Relaxed surfaces of TiCu4S4 (I-42m)

Miller indices refer to the conventional cell with roughly a = 5.4 Å, c = 10.4 Å. A slab's termination, or an adsorbate's site, needn't be the most stable one. Unless it was free, the lattice is the bulk crystal's, which may come from another functional.

A (001) slab (12 Cu, 12 S and 3 Ti atoms), relaxed in r2SCAN+rVV10:
27
Lattice="5.3794 0 0 0 5.3794 0 0 0 30.0631" pbc="T T F"
S 3.988 1.391 8.396
S 1.391 3.988 8.396
Cu 0 0 9.508
Cu 2.69 0 9.725
Cu 0 2.69 9.725
Ti 2.69 2.69 9.716
S 1.387 1.387 11.111
S 3.992 3.992 11.111
Cu 0 0 12.303
Cu 2.69 2.69 12.519
S 4.063 1.317 13.709
S 1.317 4.063 13.709
Ti 0 0 15.032
Cu 2.69 0 15.032
Cu 0 2.69 15.032
S 1.317 1.317 16.355
S 4.063 4.063 16.355
Cu 2.69 2.69 17.544
Cu 0 0 17.76
S 3.992 1.387 18.953
S 1.387 3.992 18.953
Cu 2.69 0 20.338
Cu 0 2.69 20.338
Ti 2.69 2.69 20.347
Cu 0 0 20.555
S 1.391 1.391 21.667
S 3.988 3.988 21.667

A (001) slab (16 Cu, 16 S and 4 Ti atoms), relaxed in r2SCAN+rVV10 with the first 12 atoms held:
36
Lattice="5.3794 0 0 0 5.3794 0 0 0 35.2617" pbc="T T F"
Ti 0 0 15.032
Cu 2.69 0 15.032
Cu 0 2.69 15.032
S 1.303 1.303 16.336
S 4.076 4.076 16.336
Cu 2.69 2.69 17.515
Cu 0 0 17.747
S 3.993 1.387 18.926
S 1.387 3.993 18.926
Cu 2.69 0 20.23
Cu 0 2.69 20.23
Ti 2.69 2.69 20.23
S 3.988 1.391 8.394
S 1.391 3.988 8.394
Cu 0 0 9.506
Cu 2.69 0 9.723
Cu 0 2.69 9.723
Ti 2.69 2.69 9.714
S 1.387 1.387 11.109
S 3.992 3.992 11.109
Cu 0 0 12.301
Cu 2.69 2.69 12.518
S 4.063 1.317 13.707
S 1.317 4.063 13.707
S 1.373 1.373 21.555
S 4.006 4.006 21.555
Cu 0 0 22.743
Cu 2.69 2.69 22.961
S 4.077 1.302 24.153
S 1.302 4.077 24.153
Ti 0 0 25.548
Cu 2.69 0 25.539
Cu 0 2.69 25.539
Cu 2.69 2.69 25.756
S 1.299 1.299 26.867
S 4.081 4.081 26.867
